Relaxed structures from a DFT study of OH on Se's site in free-standing monolayer 1T-SnSe2

They can include metastable forms and reference structures, such as a clean host or a free molecule. Learned potentials proposed many of the starting structures, and made any amorphous part.

A slab (HOSe71Sn36, charge +2, net moment 1 μB), relaxed in r2SCAN+rVV10:
109
Lattice="22.8928 0 0 -11.4464 19.8258 0 0 0 19" pbc="T T F"
Se 1.924 1.094 7.788
Se 20.981 1.099 7.788
Se 0.002 4.412 7.793
Se 3.867 4.433 7.847
Se 19.018 4.441 7.835
Se 11.45 17.563 7.839
Se 5.752 1.103 7.933
Se 17.144 1.105 7.922
Se -1.923 7.731 7.928
Se 1.923 7.728 7.927
Se -7.617 17.597 7.931
Se 7.622 17.6 7.918
Se 9.552 1.111 8.021
Se 13.339 1.113 8.016
Se 7.66 4.414 7.986
Se 11.445 4.413 8.032
Se 15.229 4.417 7.981
Se 5.747 7.727 7.981
Se 9.55 7.714 8.029
Se 13.343 7.716 8.03
Se 17.144 7.733 7.983
Se -3.832 11.021 8.02
Se -0.001 11.027 8
Se 3.831 11.018 8.011
Se 7.639 11.008 8.024
Se 11.448 11.001 8.027
Se 15.255 11.01 8.033
Se -5.724 14.3 8.021
Se -1.912 14.316 8.036
Se 1.909 14.316 8.029
Se 5.725 14.301 8.007
Se 9.535 14.288 7.975
Se 13.362 14.287 7.982
Se -3.802 17.615 8.006
Se -0.001 17.627 8.034
Se 3.802 17.616 7.994
Sn 1.916 3.302 9.285
Sn 20.963 3.317 9.265
Sn -11.44 19.817 9.278
Sn 0.001 6.621 9.448
Sn 7.621 19.818 9.44
Sn 5.72 3.308 9.496
Sn 17.169 3.31 9.486
Sn 3.819 6.601 9.492
Sn 19.072 6.606 9.49
Sn 9.547 16.522 9.483
Sn 13.349 16.521 9.491
Sn -7.617 19.817 9.45
Sn 9.539 3.306 9.612
Sn 13.352 3.306 9.608
Sn 7.638 6.612 9.583
Sn 11.445 6.612 9.622
Sn 15.254 6.613 9.582
Sn -1.906 9.918 9.565
Sn 1.907 9.918 9.561
Sn 5.726 9.911 9.603
Sn 9.541 9.911 9.617
Sn 13.351 9.911 9.621
Sn 17.166 9.913 9.612
Sn -3.81 13.219 9.624
Sn 0.001 13.22 9.611
Sn 3.812 13.219 9.611
Sn 7.633 13.215 9.598
Sn 11.446 13.21 9.577
Sn 15.26 13.216 9.611
Sn -5.716 16.519 9.568
Sn -1.903 16.518 9.614
Sn 1.905 16.518 9.607
Sn 5.718 16.519 9.553
Sn -3.809 19.82 9.57
Sn 0.001 19.82 9.621
Sn 3.812 19.82 9.558
O 0.025 2.189 10.242
Se 3.677 2.205 10.998
Se 19.218 2.208 10.985
Se -1.844 5.38 10.989
Se 1.841 5.38 10.994
Se -9.612 18.841 10.993
Se 9.614 18.844 10.986
Se 7.566 2.203 11.142
Se 15.33 2.202 11.134
Se 5.679 5.482 11.105
Se 17.214 5.48 11.1
Se -3.783 8.752 11.139
Se 0.001 8.753 11.113
Se 3.783 8.754 11.134
Se -7.666 15.477 11.14
Se 7.665 15.478 11.127
Se 11.445 15.471 11.098
Se -5.771 18.751 11.118
Se 5.774 18.752 11.105
H 0.031 2.183 11.212
Se 11.448 2.199 11.193
Se 9.521 5.503 11.187
Se 13.372 5.502 11.185
Se 7.617 8.8 11.182
Se 11.445 8.812 11.203
Se 15.274 8.798 11.186
Se -5.721 12.117 11.195
Se -1.901 12.091 11.183
Se 1.906 12.092 11.177
Se 5.722 12.118 11.182
Se 9.542 12.135 11.178
Se 13.347 12.134 11.184
Se -3.832 15.434 11.185
Se 0.003 15.419 11.194
Se 3.837 15.435 11.173
Se -1.927 18.731 11.185
Se 1.934 18.731 11.178

A slab (HOSe71Sn36, net moment 1 μB), relaxed in r2SCAN+rVV10:
109
Lattice="22.8928 0 0 -11.4464 19.8258 0 0 0 19" pbc="T T F"
Se 1.901 1.107 7.789
Se 20.992 1.103 7.786
Se 0.002 4.404 7.788
Se 3.863 4.433 7.839
Se 19.036 4.43 7.838
Se 11.448 17.568 7.825
Se 5.749 1.11 7.913
Se 17.147 1.109 7.911
Se 7.647 4.399 7.943
Se 15.249 4.399 7.94
Se -1.925 7.727 7.915
Se 1.929 7.727 7.916
Se 5.727 7.725 7.942
Se 17.17 7.724 7.941
Se 9.526 14.305 7.931
Se 13.37 14.305 7.932
Se -7.623 17.598 7.908
Se 7.626 17.597 7.906
Se 9.536 1.105 7.974
Se 13.358 1.105 7.972
Se 11.448 4.404 7.972
Se 9.552 7.714 7.963
Se 13.345 7.714 7.962
Se -3.814 11.009 7.972
Se 0.002 11.018 7.971
Se 3.818 11.008 7.973
Se 7.631 11.011 7.968
Se 11.448 10.997 7.958
Se 15.265 11.012 7.967
Se -5.725 14.319 7.969
Se -1.897 14.323 7.986
Se 1.9 14.323 7.986
Se 5.728 14.318 7.968
Se -3.809 17.621 7.968
Se 0.001 17.613 7.986
Se 3.811 17.62 7.966
Sn -1.911 3.308 9.287
Sn 1.918 3.314 9.283
Sn 11.446 19.805 9.275
Sn -7.624 19.821 9.448
Sn 7.625 19.82 9.448
Sn 5.72 3.308 9.48
Sn 9.538 3.306 9.546
Sn 13.358 3.305 9.544
Sn 17.176 3.307 9.476
Sn 0.001 6.618 9.454
Sn 3.82 6.604 9.481
Sn 7.634 6.608 9.527
Sn 11.449 6.607 9.546
Sn 15.263 6.608 9.525
Sn 19.078 6.602 9.479
Sn -5.722 9.909 9.543
Sn -1.905 9.914 9.538
Sn 1.908 9.914 9.538
Sn 5.725 9.91 9.545
Sn 9.54 9.911 9.542
Sn 13.356 9.911 9.542
Sn -7.631 13.216 9.538
Sn 7.634 13.216 9.538
Sn 11.448 13.213 9.516
Sn -5.72 16.522 9.532
Sn 5.723 16.521 9.529
Sn 9.545 16.519 9.466
Sn 13.35 16.519 9.468
Sn -3.814 19.824 9.537
Sn 3.817 19.824 9.534
Sn 11.448 -0.001 9.562
Sn -3.814 13.217 9.56
Sn 0.002 13.218 9.566
Sn 3.816 13.217 9.56
Sn -1.906 16.521 9.565
Sn 1.909 16.521 9.564
O -0.01 2.219 10.245
Se 3.683 2.222 10.991
Se 19.21 2.22 10.99
Se -1.859 5.384 10.993
Se 1.863 5.386 10.994
Se -9.623 18.823 10.985
Se 9.623 18.82 10.984
Se 7.584 2.206 11.101
Se 11.449 2.215 11.132
Se 15.313 2.206 11.098
Se 5.684 5.483 11.075
Se 9.536 5.502 11.121
Se 13.361 5.502 11.119
Se 17.213 5.481 11.073
Se -3.794 8.767 11.1
Se 0.001 8.781 11.093
Se 3.797 8.768 11.102
Se 7.627 8.81 11.119
Se 11.449 8.812 11.121
Se 15.27 8.809 11.118
Se -5.734 12.109 11.129
Se -1.901 12.098 11.135
Se 1.903 12.098 11.135
Se 5.737 12.11 11.129
Se 9.539 12.122 11.113
Se 13.357 12.122 11.113
Se -3.828 15.435 11.132
Se 0.002 15.42 11.144
Se 3.831 15.435 11.131
Se -7.659 15.459 11.092
Se 7.661 15.459 11.091
Se 11.447 15.466 11.062
Se -5.751 18.738 11.088
Se -1.926 18.727 11.135
Se 1.929 18.727 11.133
Se 5.752 18.738 11.086
H -0.014 2.222 11.214

A slab (HOSe71Sn36, charge +1), relaxed in HSE06:
109
Lattice="22.9362 0 0 -11.4681 19.8634 0 0 0 19" pbc="T T F"
Se 1.913 1.101 7.798
Se 21.02 1.1 7.799
Se -0.001 4.415 7.8
Se 3.868 4.441 7.823
Se 19.07 4.439 7.826
Se 11.467 17.61 7.83
Se 5.743 1.105 7.906
Se 17.193 1.105 7.907
Se 7.66 4.417 7.92
Se 11.468 4.413 7.946
Se 15.276 4.417 7.921
Se -1.918 7.73 7.908
Se 1.917 7.73 7.908
Se 5.743 7.737 7.922
Se 9.561 7.728 7.937
Se 13.375 7.728 7.938
Se 17.193 7.736 7.923
Se 7.644 11.037 7.949
Se 11.468 11.031 7.939
Se 15.292 11.037 7.949
Se 9.551 14.333 7.924
Se 13.384 14.333 7.924
Se -7.644 17.648 7.908
Se 7.642 17.648 7.908
Se 9.559 1.103 7.956
Se 13.377 1.103 7.956
Se -3.824 11.037 7.958
Se 0 11.037 7.957
Se 3.823 11.037 7.958
Se -5.733 14.344 7.958
Se -1.911 14.345 7.972
Se 1.911 14.345 7.973
Se 5.732 14.344 7.959
Se -3.821 17.655 7.956
Se 0 17.655 7.971
Se 3.821 17.654 7.957
Sn 1.933 3.321 9.263
Sn 21.006 3.318 9.269
Sn 11.467 19.85 9.275
Sn 5.736 3.318 9.448
Sn 17.2 3.317 9.449
Sn 0 6.634 9.437
Sn 3.83 6.619 9.449
Sn -7.633 19.856 9.436
Sn 7.632 19.855 9.438
Sn 7.649 -0.002 9.509
Sn 11.468 -0.001 9.529
Sn 15.287 -0.002 9.51
Sn 9.557 3.313 9.508
Sn 13.379 3.313 9.508
Sn 7.65 6.624 9.487
Sn 11.468 6.622 9.504
Sn 15.286 6.624 9.488
Sn 19.106 6.617 9.45
Sn -1.912 9.934 9.511
Sn 1.911 9.935 9.511
Sn 5.736 9.93 9.511
Sn 9.557 9.932 9.506
Sn 13.378 9.932 9.506
Sn 17.199 9.93 9.511
Sn -3.823 13.242 9.531
Sn 0 13.243 9.537
Sn 3.822 13.242 9.532
Sn 7.648 13.241 9.512
Sn 11.468 13.238 9.49
Sn 15.287 13.242 9.511
Sn 9.562 16.549 9.451
Sn 13.372 16.55 9.451
Sn -5.731 16.551 9.51
Sn -1.911 16.552 9.535
Sn 1.91 16.552 9.536
Sn 5.73 16.55 9.511
O -0.004 2.195 10.237
Se 3.699 2.217 10.952
Se 19.236 2.215 10.954
Se -1.856 5.402 10.954
Se 1.857 5.402 10.952
Se 5.704 5.5 11.025
Se 17.231 5.499 11.026
Se 11.468 15.485 11.028
Se -9.626 18.866 10.956
Se 9.625 18.864 10.956
Se 7.6 2.213 11.054
Se 11.467 2.212 11.08
Se 15.336 2.213 11.055
Se 9.545 5.517 11.065
Se 13.39 5.517 11.066
Se -3.805 8.784 11.056
Se 0 8.79 11.053
Se 3.805 8.784 11.056
Se 7.64 8.818 11.067
Se 11.468 8.828 11.07
Se 15.296 8.818 11.067
Se -5.739 12.136 11.083
Se -1.913 12.126 11.091
Se 1.912 12.126 11.091
Se 5.738 12.136 11.083
Se 9.562 12.148 11.068
Se 13.373 12.148 11.068
Se -0.001 15.449 11.101
Se -7.674 15.488 11.056
Se -3.834 15.455 11.09
Se 3.833 15.454 11.091
Se 7.673 15.486 11.057
Se -5.765 18.779 11.052
Se -1.922 18.767 11.089
Se 1.92 18.767 11.09
Se 5.764 18.778 11.053
H -0.003 2.195 11.202

A slab (HOSe71Sn36, net moment 1 μB), relaxed in HSE06:
109
Lattice="22.9362 0 0 -11.4681 19.8634 0 0 0 19" pbc="T T F"
Se 1.906 1.109 7.794
Se 21.032 1.109 7.794
Se 0 4.403 7.801
Se 3.868 4.44 7.841
Se 19.068 4.441 7.835
Se 11.468 17.612 7.832
Se 5.756 1.113 7.913
Se 17.18 1.112 7.91
Se 7.659 4.407 7.937
Se 15.276 4.407 7.932
Se -1.927 7.735 7.917
Se 1.929 7.735 7.919
Se 5.734 7.738 7.938
Se 17.202 7.738 7.933
Se 11.468 11.02 7.948
Se 9.544 14.339 7.926
Se 13.392 14.339 7.926
Se -7.641 17.637 7.908
Se 7.642 17.636 7.907
Se 9.551 1.109 7.963
Se 13.385 1.108 7.962
Se 11.467 4.413 7.961
Se 9.567 7.729 7.954
Se 13.368 7.729 7.951
Se -3.822 11.025 7.963
Se 0.001 11.034 7.962
Se 3.823 11.025 7.965
Se 7.644 11.033 7.959
Se 15.292 11.034 7.957
Se -5.74 14.349 7.958
Se -1.902 14.35 7.971
Se 1.903 14.349 7.971
Se 5.741 14.348 7.959
Se 0 17.647 7.971
Se -3.82 17.656 7.957
Se 3.821 17.656 7.956
Sn 1.928 3.316 9.276
Sn 21.005 3.318 9.271
Sn 11.469 19.855 9.277
Sn -7.636 19.858 9.443
Sn 7.637 19.858 9.441
Sn 7.647 -0.002 9.514
Sn 11.468 -0.001 9.533
Sn 5.733 3.314 9.465
Sn 9.556 3.312 9.523
Sn 13.38 3.312 9.52
Sn 17.202 3.314 9.459
Sn 0 6.628 9.452
Sn 3.826 6.615 9.467
Sn 7.647 6.621 9.506
Sn 11.468 6.621 9.52
Sn 15.289 6.621 9.501
Sn 19.11 6.617 9.463
Sn -1.91 9.932 9.518
Sn 1.91 9.932 9.52
Sn 5.735 9.929 9.523
Sn 9.557 9.931 9.518
Sn 13.379 9.931 9.516
Sn 17.201 9.929 9.519
Sn -3.822 13.242 9.531
Sn 0 13.243 9.536
Sn 3.823 13.242 9.532
Sn 7.649 13.243 9.515
Sn 11.468 13.242 9.494
Sn 15.288 13.243 9.514
Sn -5.732 16.553 9.51
Sn -1.911 16.552 9.534
Sn 1.911 16.552 9.534
Sn 5.733 16.553 9.51
Sn 9.563 16.555 9.454
Sn 13.374 16.555 9.454
Sn 3.822 19.861 9.512
O 0.004 2.191 10.242
Se 3.699 2.228 10.968
Se 19.237 2.229 10.964
Se -1.872 5.391 10.968
Se 1.87 5.391 10.971
Se 5.695 5.493 11.045
Se 17.241 5.493 11.039
Se 11.468 15.496 11.032
Se -9.64 18.856 10.963
Se 9.639 18.857 10.962
Se 7.603 2.209 11.067
Se 11.469 2.218 11.093
Se 15.335 2.21 11.063
Se 9.555 5.512 11.083
Se 13.383 5.512 11.08
Se -3.805 8.787 11.066
Se -0.001 8.804 11.065
Se 3.804 8.787 11.069
Se 7.641 8.829 11.082
Se 11.469 8.829 11.082
Se 15.296 8.828 11.079
Se -5.747 12.134 11.088
Se -1.905 12.124 11.094
Se 1.905 12.124 11.094
Se 5.747 12.134 11.09
Se 9.556 12.146 11.075
Se 13.381 12.145 11.075
Se 0 15.45 11.099
Se -7.673 15.487 11.058
Se -3.834 15.464 11.091
Se 3.834 15.464 11.091
Se 7.673 15.487 11.058
Se -5.754 18.77 11.057
Se -1.928 18.761 11.093
Se 1.93 18.761 11.092
Se 5.755 18.771 11.055
H 0.006 2.189 11.206

A slab (HOSe71Sn36, charge -1), relaxed in r2SCAN+rVV10:
109
Lattice="22.8928 0 0 -11.4464 19.8258 0 0 0 19" pbc="T T F"
Se 1.88 1.104 7.785
Se 20.986 1.103 7.785
Se -0.013 4.382 7.783
Se 3.85 4.426 7.838
Se 19.022 4.424 7.842
Se 11.434 17.564 7.843
Se 5.747 1.11 7.914
Se 17.122 1.109 7.917
Se 7.634 4.384 7.943
Se 15.237 4.383 7.944
Se -1.95 7.729 7.912
Se 1.927 7.729 7.912
Se 5.706 7.726 7.943
Se 17.164 7.724 7.942
Se 9.506 14.309 7.947
Se 13.362 14.309 7.945
Se -7.637 17.579 7.915
Se 7.613 17.578 7.918
Se 9.515 1.105 7.973
Se 13.355 1.104 7.974
Se 11.435 4.399 7.974
Se 9.546 7.716 7.965
Se 13.324 7.715 7.965
Se -3.829 10.994 7.97
Se -0.011 11.013 7.967
Se 3.807 10.995 7.973
Se 7.62 11.009 7.975
Se 11.435 10.988 7.966
Se 15.25 11.009 7.973
Se -5.749 14.32 7.972
Se -1.904 14.323 7.981
Se 1.881 14.323 7.983
Se 5.725 14.319 7.976
Se -3.824 17.615 7.969
Se -0.011 17.599 7.984
Se 3.801 17.615 7.972
Sn 1.907 3.306 9.282
Sn 20.966 3.302 9.288
Sn 11.433 19.809 9.287
Sn 5.707 3.301 9.482
Sn 9.525 3.3 9.548
Sn 13.345 3.3 9.548
Sn 17.164 3.301 9.484
Sn -0.012 6.608 9.453
Sn 3.803 6.597 9.481
Sn 7.619 6.603 9.528
Sn 11.435 6.603 9.548
Sn 15.251 6.602 9.528
Sn 19.067 6.596 9.481
Sn -1.917 9.906 9.534
Sn 1.894 9.906 9.535
Sn 5.712 9.904 9.548
Sn 9.527 9.907 9.549
Sn 13.343 9.907 9.547
Sn 17.158 9.904 9.545
Sn 11.435 13.212 9.531
Sn 15.248 13.213 9.547
Sn -5.735 16.518 9.537
Sn 5.711 16.518 9.541
Sn 9.532 16.519 9.486
Sn 13.337 16.52 9.485
Sn -7.639 19.818 9.457
Sn -3.829 19.819 9.537
Sn 3.806 19.819 9.54
Sn 7.615 19.817 9.459
Sn -3.827 13.212 9.558
Sn -0.012 13.212 9.56
Sn 3.804 13.211 9.561
Sn 7.622 13.212 9.55
Sn -1.919 16.516 9.561
Sn 1.896 16.516 9.563
Sn -0.012 19.82 9.561
O -0.02 2.198 10.248
Se 3.674 2.235 10.998
Se 19.196 2.233 11.001
Se -1.884 5.372 10.998
Se 1.863 5.373 10.996
Se -9.646 18.814 11
Se 9.623 18.814 11.002
Se 7.573 2.202 11.102
Se 11.434 2.22 11.136
Se 15.297 2.202 11.104
Se 5.662 5.473 11.077
Se 9.531 5.493 11.123
Se 13.339 5.494 11.123
Se 17.208 5.473 11.078
Se -3.806 8.764 11.099
Se -0.012 8.788 11.091
Se 3.783 8.764 11.101
Se 7.614 8.813 11.123
Se 11.436 8.806 11.126
Se 15.256 8.814 11.122
Se -5.753 12.098 11.133
Se -1.905 12.086 11.132
Se 1.881 12.087 11.133
Se 5.731 12.098 11.136
Se 9.519 12.11 11.125
Se 13.352 12.11 11.124
Se -3.84 15.438 11.133
Se -0.012 15.414 11.14
Se 3.815 15.438 11.136
Se -7.668 15.453 11.103
Se 7.646 15.452 11.106
Se 11.435 15.472 11.081
Se -5.751 18.728 11.095
Se -1.947 18.717 11.135
Se 1.922 18.717 11.136
Se 5.727 18.728 11.098
H -0.023 2.198 11.217

A slab (HOSe71Sn36, charge -1), relaxed in r2SCAN+rVV10:
109
Lattice="22.8928 0 0 -11.4464 19.8258 0 0 0 19" pbc="T T F"
Se 1.884 1.118 7.787
Se 20.992 1.118 7.787
Se -0.008 4.4 7.783
Se 3.857 4.443 7.841
Se 19.026 4.441 7.844
Se 11.44 17.579 7.847
Se 5.753 1.124 7.919
Se 17.126 1.123 7.918
Se 7.64 4.4 7.949
Se 15.24 4.4 7.948
Se -1.946 7.745 7.918
Se 1.932 7.746 7.918
Se 5.711 7.741 7.95
Se 17.169 7.74 7.95
Se -7.632 17.593 7.922
Se 7.618 17.593 7.921
Se 9.52 1.119 7.979
Se 13.358 1.119 7.978
Se 11.44 4.416 7.98
Se 9.551 7.732 7.974
Se 13.329 7.731 7.974
Se -3.825 11.01 7.981
Se -0.007 11.029 7.976
Se 3.811 11.01 7.981
Se 7.625 11.024 7.984
Se 11.44 11.002 7.975
Se 15.255 11.024 7.984
Se -5.744 14.334 7.983
Se -1.899 14.337 7.993
Se 1.885 14.337 7.992
Se 5.73 14.334 7.982
Se 9.511 14.323 7.953
Se 13.368 14.323 7.953
Se -3.819 17.629 7.977
Se -0.007 17.613 7.991
Se 3.805 17.629 7.976
Sn 22.884 -0.002 9.29
Sn 1.912 3.321 9.281
Sn 20.971 3.317 9.288
Sn 3.812 0.008 9.461
Sn 7.622 0.008 9.544
Sn 15.256 0.008 9.542
Sn 19.065 0.007 9.461
Sn 5.711 3.316 9.486
Sn 17.169 3.316 9.485
Sn -0.007 6.623 9.456
Sn 3.809 6.612 9.486
Sn 7.624 6.618 9.535
Sn 15.256 6.617 9.535
Sn 19.072 6.61 9.486
Sn -1.913 9.921 9.543
Sn 1.899 9.921 9.543
Sn 11.439 13.228 9.538
Sn -5.73 16.533 9.547
Sn 5.716 16.533 9.545
Sn 9.536 16.534 9.49
Sn 13.343 16.535 9.492
Sn 11.439 0.009 9.567
Sn 9.53 3.315 9.553
Sn 13.35 3.315 9.553
Sn 11.44 6.618 9.556
Sn 5.717 9.919 9.556
Sn 9.532 9.922 9.558
Sn 13.347 9.922 9.558
Sn 17.163 9.919 9.556
Sn -3.823 13.227 9.57
Sn -0.007 13.227 9.571
Sn 3.808 13.227 9.569
Sn 7.627 13.227 9.557
Sn 15.252 13.228 9.558
Sn -1.915 16.531 9.571
Sn 1.9 16.531 9.57
O -0.015 2.213 10.249
Se 19.199 2.248 11.002
Se 3.678 2.251 11
Se -1.878 5.385 11
Se 1.865 5.385 10.998
Se -9.642 18.831 11.005
Se 9.626 18.829 11.004
Se 7.577 2.216 11.108
Se 11.44 2.235 11.141
Se 15.302 2.216 11.106
Se 5.667 5.488 11.083
Se 9.536 5.508 11.13
Se 13.344 5.508 11.13
Se 17.213 5.486 11.082
Se -3.801 8.776 11.108
Se -0.007 8.8 11.098
Se 3.787 8.777 11.108
Se 7.619 8.828 11.132
Se 11.44 8.82 11.135
Se 15.26 8.827 11.132
Se -5.749 12.113 11.145
Se -1.9 12.101 11.143
Se 1.886 12.101 11.142
Se 5.735 12.113 11.144
Se 9.523 12.126 11.133
Se 13.356 12.126 11.133
Se -0.007 15.429 11.15
Se -7.665 15.468 11.112
Se -3.835 15.454 11.144
Se 3.821 15.454 11.143
Se 7.65 15.468 11.111
Se 11.439 15.489 11.087
Se -5.747 18.744 11.101
Se -1.942 18.733 11.142
Se 1.928 18.733 11.141
Se 5.732 18.743 11.1
H -0.015 2.216 11.217

A slab (HOSe71Sn36, charge -2, net moment 1 μB), relaxed in r2SCAN+rVV10:
109
Lattice="22.8928 0 0 -11.4464 19.8258 0 0 0 19" pbc="T T F"
Se 20.934 1.109 7.427
Se -0.009 4.477 7.438
Se 1.905 1.1 7.503
Se 13.361 14.179 7.479
Se 5.738 1.112 7.608
Se 17.112 1.12 7.587
Se 3.784 4.432 7.578
Se 7.629 4.413 7.629
Se 15.251 4.404 7.629
Se 19.067 4.43 7.559
Se 5.697 7.733 7.649
Se 13.327 7.704 7.641
Se 17.177 7.711 7.631
Se -1.944 7.753 7.603
Se 1.927 7.754 7.61
Se 11.426 10.98 7.626
Se 15.264 10.99 7.626
Se -5.738 14.327 7.631
Se 9.517 14.342 7.632
Se 7.632 17.604 7.597
Se -7.629 17.659 7.607
Se 11.465 17.726 7.63
Se 9.51 1.114 7.659
Se 13.343 1.109 7.655
Se 11.429 4.417 7.658
Se 9.535 7.715 7.656
Se -3.819 11.019 7.654
Se -0.009 11.045 7.664
Se 3.814 11.029 7.673
Se 7.616 11.04 7.673
Se -1.899 14.332 7.671
Se 1.889 14.336 7.68
Se 5.732 14.328 7.666
Se -3.831 17.646 7.656
Se -0.009 17.624 7.672
Se 3.799 17.637 7.655
Sn 13.355 16.322 8.912
Sn -1.804 3.274 9.034
Sn 19.053 0.027 9.119
Sn -0.072 0.251 9.077
Sn 1.754 3.28 9.054
Sn -0.013 6.632 9.137
Sn 7.614 0.018 9.231
Sn 11.431 0.013 9.248
Sn 15.251 0.016 9.217
Sn 3.82 0.059 9.173
Sn 5.679 3.339 9.163
Sn 9.516 3.315 9.233
Sn 13.353 3.313 9.23
Sn 17.202 3.32 9.167
Sn 3.781 6.59 9.185
Sn 7.608 6.616 9.224
Sn 11.433 6.608 9.232
Sn 15.262 6.604 9.214
Sn 19.09 6.579 9.175
Sn -1.914 9.921 9.229
Sn 1.898 9.925 9.237
Sn 5.708 9.917 9.249
Sn 9.52 9.91 9.237
Sn 13.345 9.9 9.207
Sn 17.177 9.89 9.227
Sn -7.608 13.176 9.181
Sn -3.818 13.225 9.239
Sn 7.629 13.244 9.239
Sn 11.413 13.195 9.18
Sn -5.727 16.533 9.216
Sn 5.725 16.545 9.227
Sn 9.558 16.584 9.188
Sn -0.006 13.23 9.258
Sn 3.811 13.234 9.261
Sn -1.92 16.534 9.254
Sn 1.901 16.537 9.253
O -0.037 2.261 9.813
Se 19.199 2.234 10.683
Se 3.671 2.291 10.722
Se -1.866 5.408 10.697
Se 1.831 5.413 10.708
Se -7.702 15.439 10.706
Se 11.492 15.483 10.714
Se 9.583 18.888 10.701
Se 7.566 2.216 10.788
Se 11.43 2.23 10.82
Se 15.308 2.212 10.781
Se 5.67 5.502 10.781
Se 9.53 5.514 10.811
Se 13.34 5.517 10.806
Se 17.203 5.496 10.773
Se -3.797 8.762 10.791
Se -0.016 8.803 10.789
Se 3.786 8.77 10.802
Se 7.614 8.824 10.826
Se 11.446 8.812 10.805
Se 15.249 8.818 10.799
Se -5.756 12.114 10.806
Se -1.909 12.113 10.825
Se 1.89 12.121 10.834
Se 5.743 12.13 10.832
Se 9.539 12.143 10.807
Se 13.359 12.135 10.753
Se -3.857 15.44 10.823
Se -0.007 15.428 10.835
Se 3.823 15.455 10.829
Se 7.675 15.472 10.796
Se -5.759 18.74 10.792
Se -1.953 18.749 10.826
Se 1.92 18.744 10.821
Se 5.732 18.768 10.772
Se -9.729 19.005 10.892
H 1.972 0.464 11.573

A slab (HOSe71Sn36, charge -2, net moment 1 μB), relaxed in r2SCAN+rVV10:
109
Lattice="22.8928 0 0 -11.4464 19.8258 0 0 0 19" pbc="T T F"
Se 1.876 1.16 7.54
Se 20.928 1.075 7.564
Se -0.021 4.46 7.572
Se -7.629 17.524 7.619
Se 17.125 1.1 7.742
Se 5.803 1.16 7.699
Se 19.055 4.409 7.7
Se -1.954 7.738 7.731
Se -3.814 17.619 7.748
Se 7.61 17.594 7.739
Se 11.422 17.645 7.687
Se 9.528 1.101 7.784
Se 13.354 1.094 7.793
Se 3.776 4.395 7.787
Se 7.627 4.407 7.775
Se 11.433 4.414 7.795
Se 15.253 4.404 7.777
Se 1.928 7.726 7.753
Se 5.69 7.71 7.804
Se 9.537 7.712 7.8
Se 13.333 7.712 7.799
Se 17.159 7.704 7.777
Se -3.824 11.014 7.793
Se -0.016 11.022 7.796
Se 3.815 11.011 7.814
Se 7.61 11.022 7.82
Se 11.432 11.017 7.804
Se 15.241 11.015 7.794
Se -5.736 14.297 7.767
Se -1.901 14.305 7.795
Se 1.897 14.314 7.815
Se 5.717 14.307 7.814
Se 9.514 14.324 7.788
Se 13.34 14.305 7.759
Se 0.008 17.612 7.792
Se 3.799 17.623 7.795
Sn -7.64 19.714 9.045
Sn -0.021 0.165 9.162
Sn -1.81 3.227 9.166
Sn 1.701 3.241 9.201
Sn 19.072 0.004 9.272
Sn 5.719 3.309 9.318
Sn 17.201 3.303 9.314
Sn -0.033 6.612 9.258
Sn 19.081 6.565 9.311
Sn -5.717 16.51 9.309
Sn 9.553 16.573 9.312
Sn 13.305 16.561 9.276
Sn -3.823 19.815 9.334
Sn 11.439 -0.002 9.374
Sn 15.26 0.001 9.362
Sn 9.531 3.303 9.366
Sn 13.358 3.302 9.371
Sn 3.775 6.575 9.354
Sn 7.616 6.606 9.365
Sn 11.436 6.607 9.375
Sn 15.258 6.601 9.362
Sn -1.922 9.905 9.361
Sn 1.891 9.903 9.374
Sn 5.707 9.901 9.394
Sn 9.525 9.915 9.387
Sn 13.342 9.916 9.377
Sn 17.159 9.901 9.371
Sn -3.823 13.211 9.373
Sn -0.009 13.212 9.385
Sn 3.807 13.212 9.399
Sn 7.629 13.232 9.39
Sn 11.432 13.233 9.365
Sn 15.241 13.228 9.351
Sn -1.912 16.519 9.361
Sn 1.902 16.521 9.384
Sn 5.721 16.528 9.37
O -0.045 2.204 9.925
Se 19.201 2.216 10.831
Se -1.872 5.385 10.823
Se -5.746 18.722 10.844
Se -9.635 18.859 10.782
Se 9.618 18.859 10.825
Se 7.597 2.182 10.922
Se 15.313 2.198 10.928
Se 1.798 5.411 10.859
Se 5.669 5.497 10.949
Se 9.531 5.499 10.949
Se 13.346 5.511 10.949
Se 17.195 5.486 10.914
Se -3.802 8.753 10.924
Se -0.032 8.769 10.915
Se -5.752 12.125 10.944
Se 13.353 12.132 10.945
Se -3.854 15.428 10.93
Se -7.662 15.479 10.876
Se 7.664 15.467 10.936
Se 11.452 15.478 10.907
Se -1.943 18.73 10.938
Se 5.737 18.75 10.918
Se 3.606 2.24 10.995
Se 11.433 2.212 10.955
Se 3.781 8.761 10.953
Se 7.615 8.794 10.965
Se 11.442 8.804 10.96
Se 15.249 8.804 10.951
Se -1.913 12.097 10.955
Se 1.885 12.106 10.967
Se 5.727 12.113 10.974
Se 9.527 12.133 10.966
Se -0.006 15.412 10.958
Se 3.812 15.427 10.965
Se 1.916 18.731 10.952
H 3.637 3.661 11.46
